Relaxed structures: BN on PtSSe

In the stack, the two sheets are strained by up to about 3% to share a cell.

The stack (B19N19Pt9S9Se9), relaxed in r2SCAN+rVV10:
65
Lattice="10.8608 0 0 -5.4304 9.4058 0 0 0 20.0749" pbc="T T F"
S 0.001 2.089 7.009
S 3.621 2.09 7.008
S 7.24 2.09 7.008
S -1.81 5.226 7.007
S 1.81 5.226 7.008
S 5.429 5.225 7.008
S -3.621 8.361 7.009
S 0 8.361 7.008
S 3.621 8.362 7.009
Pt 0 0 8.226
Pt 3.62 0 8.225
Pt 7.24 0 8.225
Pt -1.81 3.135 8.223
Pt 1.81 3.136 8.224
Pt 5.43 3.135 8.226
Pt -3.62 6.27 8.224
Pt 0 6.271 8.222
Pt 3.62 6.271 8.225
Se 1.81 1.047 9.569
Se 5.43 1.044 9.57
Se 9.052 1.046 9.569
Se 0 4.182 9.567
Se 3.619 4.182 9.57
Se 7.244 4.179 9.569
Se -1.811 7.313 9.568
Se 1.807 7.315 9.569
Se 5.431 7.316 9.57
N 1.739 0.004 13.077
B 0.31 0.17 13.073
N 8.313 0.5 13.08
B 6.884 0.665 13.074
N 4.025 0.995 13.073
B 2.596 1.16 13.072
N -0.261 1.49 13.071
B 9.17 1.655 13.071
N 6.313 1.985 13.074
B 4.883 2.15 13.074
N 2.025 2.48 13.072
B 0.596 2.646 13.076
N 8.599 2.975 13.07
B 7.169 3.141 13.075
N 4.312 3.47 13.079
B 2.883 3.635 13.072
N 0.024 3.965 13.089
B -1.404 4.13 13.075
N 6.597 4.461 13.084
B 5.169 4.625 13.077
N 2.31 4.955 13.071
B 0.881 5.12 13.076
N -1.976 5.45 13.069
B 7.455 5.615 13.073
N 4.597 5.945 13.071
B 3.168 6.111 13.073
N 0.31 6.44 13.07
B -1.119 6.606 13.073
N -3.977 6.936 13.071
B 5.455 7.101 13.07
N 2.597 7.431 13.083
B 1.168 7.595 13.073
N -1.691 7.926 13.084
B -3.119 8.091 13.077
N 4.883 8.421 13.075
B 3.454 8.586 13.078
N 0.596 8.916 13.071
B -0.833 9.081 13.075
